Relaxed surfaces of PdBa2 (I41/amd)

Miller indices refer to the conventional cell with roughly a = 6.3 Å, c = 14.2 Å. A slab's termination, or an adsorbate's site, needn't be the most stable one. Unless it was free, the lattice is the bulk crystal's, which may come from another functional.

A (001) slab (8 Ba and 4 Pd atoms), relaxed in r2SCAN:
12
Lattice="6.3856 0 0 0 6.3856 0 0 0 26.425" pbc="T T F"
Ba 0 0 7.994
Pd 0 3.193 8.25
Ba 3.193 3.193 8.384
Ba 0 3.193 11.322
Pd 3.193 3.193 11.521
Ba 3.193 0 11.736
Ba 3.193 3.193 14.689
Pd 3.193 0 14.904
Ba 0 0 15.103
Ba 3.193 0 18.041
Pd 0 0 18.175
Ba 0 3.193 18.431

A (102) slab (20 Ba and 10 Pd atoms), relaxed in r2SCAN:
30
Lattice="6.3856 0 0 0 18.6316 0 0 0 27.4235" pbc="T T F"
Ba 3.193 0.208 8.094
Ba 3.193 4.871 8.191
Pd 0 18.617 8.185
Ba 0 2.287 10.192
Pd 3.193 2.5 10.187
Ba 0 16.435 10.156
Pd 3.193 6.98 10.319
Ba 0 7.261 10.382
Ba 0 11.941 10.403
Ba 3.193 4.746 12.43
Ba 3.193 9.369 12.391
Pd 0 9.633 12.428
Pd 0 14.234 12.438
Ba 3.193 14.458 12.68
Ba 3.193 0.458 12.782
Ba 0 11.889 14.642
Ba 0 16.52 14.743
Pd 3.193 2.714 14.996
Ba 0 2.978 15.033
Ba 0 7.601 14.993
Pd 3.193 16.744 14.985
Ba 3.193 0.406 17.021
Ba 3.193 5.086 17.041
Pd 0 5.366 17.104
Pd 0 9.847 17.237
Ba 3.193 10.06 17.231
Ba 3.193 14.543 17.267
Ba 0 7.475 19.233
Pd 3.193 12.361 19.239
Ba 0 12.139 19.33
